Relaxed structures: Fm-3m PbS(100) on P4/nmm SnO(001)

4 cells of PbS(100) on 5 of SnO(001), with [01-1] along [120]; the film is strained by +1.0% and +1.0% in the plane and −0.1% along its normal. The learned potential PET-MAD placed the film on the substrate, for up to three pairs of terminations. DFT then relaxed up to 6 Å on each side of the interface, with the rest of the substrate held and the rest of the film rigid, and the same atoms of each slab alone.

The interface (50 O, 32 Pb, 32 S and 50 Sn atoms), relaxed in r2SCAN+rVV10:
164
Lattice="3.7972 7.5945 0 -7.5945 3.7972 0 0 0 60.48" pbc="T T F"
Sn -3.802 1.901 7.291
Sn -0.005 1.901 7.291
Sn -3.802 5.698 7.291
Sn -0.005 5.698 7.291
Sn -3.802 9.496 7.291
O -0.006 0.004 8.453
O -1.905 1.902 8.454
O -3.803 3.801 8.453
O -0.006 3.801 8.453
O -5.702 5.699 8.454
O -1.905 5.699 8.454
O 1.892 5.699 8.454
O -3.803 7.598 8.453
O -0.006 7.598 8.453
O -1.905 9.496 8.454
Sn -5.7 3.8 9.606
Sn -1.903 3.8 9.606
Sn 1.894 3.8 9.606
Sn -1.903 7.598 9.606
Sn 1.894 7.598 9.606
Sn -3.797 1.899 12.197
Sn 0 1.899 12.197
Sn -3.797 5.696 12.197
Sn 0 5.696 12.197
Sn -3.797 9.493 12.197
O 0 0 13.349
O -1.899 1.899 13.349
O -3.797 3.797 13.349
O 0 3.797 13.349
O -5.696 5.696 13.349
O -1.899 5.696 13.349
O 1.899 5.696 13.349
O -3.797 7.594 13.349
O 0 7.594 13.349
O -1.899 9.493 13.349
Sn -5.696 3.797 14.5
Sn -1.899 3.797 14.5
Sn 1.899 3.797 14.5
Sn -1.899 7.594 14.5
Sn 1.899 7.594 14.5
Sn -3.797 1.899 16.968
Sn 0 1.899 16.968
Sn -3.797 5.696 16.968
Sn 0 5.696 16.968
Sn -3.797 9.493 16.968
O 0 0 18.119
O -1.899 1.899 18.119
O -3.797 3.797 18.119
O 0 3.797 18.119
O -5.696 5.696 18.119
O -1.899 5.696 18.119
O 1.899 5.696 18.119
O -3.797 7.594 18.119
O 0 7.594 18.119
O -1.899 9.493 18.119
Sn -5.696 3.797 19.271
Sn -1.899 3.797 19.271
Sn 1.899 3.797 19.271
Sn -1.899 7.594 19.271
Sn 1.899 7.594 19.271
Sn -3.797 1.899 21.738
Sn 0 1.899 21.738
Sn -3.797 5.696 21.738
Sn 0 5.696 21.738
Sn -3.797 9.493 21.738
O 0 0 22.89
O -1.899 1.899 22.89
O -3.797 3.797 22.89
O 0 3.797 22.89
O -5.696 5.696 22.89
O -1.899 5.696 22.89
O 1.899 5.696 22.89
O -3.797 7.594 22.89
O 0 7.594 22.89
O -1.899 9.493 22.89
Sn -5.696 3.797 24.042
Sn -1.899 3.797 24.042
Sn 1.899 3.797 24.042
Sn -1.899 7.594 24.042
Sn 1.899 7.594 24.042
Sn 0.006 1.925 26.6
Sn -3.824 5.699 26.596
Sn 0.02 5.693 26.603
Sn -3.792 9.469 26.599
Sn -0.004 9.483 26.597
O -1.894 1.93 27.737
O -7.578 3.798 27.692
O -3.844 3.798 27.733
O -1.907 5.692 27.697
O 0.006 3.822 27.793
O -5.715 5.713 27.794
O 1.925 5.691 27.776
O -3.805 7.574 27.787
O 0.032 7.582 27.764
O -1.902 9.447 27.763
Sn -5.717 3.779 28.905
Sn -1.928 3.818 28.907
Sn 1.899 3.803 28.917
Sn -1.885 7.561 28.906
Sn 1.935 7.613 28.906
Pb -3.821 2.29 32.348
Pb 0.111 0.426 32.374
S -0.768 3.164 32.442
Pb 1.902 4.175 32.45
S -4.728 5.064 32.437
Pb -1.804 6.125 32.38
S 0.925 6.921 32.448
S -2.713 8.894 32.44
S -3.711 2.252 35.097
S 0.047 0.329 35.153
Pb -0.888 3.204 35.218
Pb -4.679 5.11 35.224
S -1.854 6.032 35.17
Pb 1.013 7 35.219
Pb -2.795 8.898 35.225
S 1.98 4.143 35.27
Pb 0.066 0.342 38.291
Pb -3.731 2.241 38.291
S -0.883 3.19 38.291
Pb 1.965 4.139 38.291
S -4.68 5.088 38.291
Pb -1.832 6.038 38.291
S 1.016 6.987 38.291
S -2.782 8.886 38.291
S 0.066 0.342 41.26
S -3.731 2.241 41.26
Pb -0.883 3.19 41.26
S 1.965 4.139 41.26
Pb -4.68 5.088 41.26
S -1.832 6.038 41.26
Pb 1.016 6.987 41.26
Pb -2.782 8.886 41.26
Pb 0.066 0.342 44.23
Pb -3.731 2.241 44.23
S -0.883 3.19 44.23
Pb 1.965 4.139 44.23
S -4.68 5.088 44.23
Pb -1.832 6.038 44.23
S 1.016 6.987 44.23
S -2.782 8.886 44.23
S 0.066 0.342 47.199
S -3.731 2.241 47.199
Pb -0.883 3.19 47.199
S 1.965 4.139 47.199
Pb -4.68 5.088 47.199
S -1.832 6.038 47.199
Pb 1.016 6.987 47.199
Pb -2.782 8.886 47.199
Pb 0.069 0.339 50.31
Pb -3.728 2.238 50.31
S -0.875 3.177 50.345
Pb 1.968 4.137 50.31
S -4.672 5.076 50.345
Pb -1.83 6.035 50.31
S 1.023 6.974 50.345
S -2.774 8.873 50.345
S 0.075 0.312 53.073
S -3.722 2.211 53.073
Pb -0.892 3.212 53.109
S 1.974 4.11 53.073
Pb -4.69 5.111 53.109
S -1.824 6.008 53.073
Pb 1.006 7.01 53.109
Pb -2.791 8.908 53.109

The strained slab of Fm-3m PbS(100) alone (32 Pb and 32 S atoms), relaxed in r2SCAN+rVV10:
64
Lattice="3.7972 7.5945 0 -7.5945 3.7972 0 0 0 34.56" pbc="T T F"
Pb 0.112 0.428 6.916
Pb -3.837 2.287 6.916
Pb 1.858 4.19 6.916
Pb -1.787 6.124 6.917
S -0.783 3.179 6.955
S -4.765 5.003 6.957
S 0.93 6.902 6.957
S -2.679 8.874 6.959
S 0.055 0.331 9.685
S -3.721 2.238 9.685
Pb -0.889 3.2 9.723
S 1.971 4.137 9.686
Pb -4.694 5.099 9.725
S -1.846 6.027 9.684
Pb 1.003 6.998 9.724
Pb -2.787 8.895 9.72
Pb 0.054 0.357 12.826
Pb -3.743 2.256 12.826
S -0.895 3.205 12.826
Pb 1.953 4.154 12.826
S -4.692 5.104 12.826
Pb -1.844 6.053 12.826
S 1.004 7.002 12.826
S -2.794 8.901 12.826
S 0.054 0.357 15.796
S -3.743 2.256 15.796
Pb -0.895 3.205 15.796
S 1.953 4.154 15.796
Pb -4.692 5.104 15.796
S -1.844 6.053 15.796
Pb 1.004 7.002 15.796
Pb -2.794 8.901 15.796
Pb 0.054 0.357 18.765
Pb -3.743 2.256 18.765
S -0.895 3.205 18.765
Pb 1.953 4.154 18.765
S -4.692 5.104 18.765
Pb -1.844 6.053 18.765
S 1.004 7.002 18.765
S -2.794 8.901 18.765
S 0.054 0.357 21.735
S -3.743 2.256 21.735
Pb -0.895 3.205 21.735
S 1.953 4.154 21.735
Pb -4.692 5.104 21.735
S -1.844 6.053 21.735
Pb 1.004 7.002 21.735
Pb -2.794 8.901 21.735
Pb 0.057 0.355 24.845
Pb -3.74 2.253 24.845
Pb 1.956 4.152 24.845
Pb -1.842 6.05 24.845
S -0.887 3.192 24.88
S -4.684 5.091 24.88
S 1.012 6.989 24.88
S -2.786 8.888 24.88
S 0.063 0.328 27.609
S -3.734 2.226 27.609
Pb -0.904 3.228 27.644
S 1.962 4.125 27.609
Pb -4.701 5.126 27.644
S -1.835 6.023 27.609
Pb 0.995 7.025 27.644
Pb -2.803 8.923 27.644
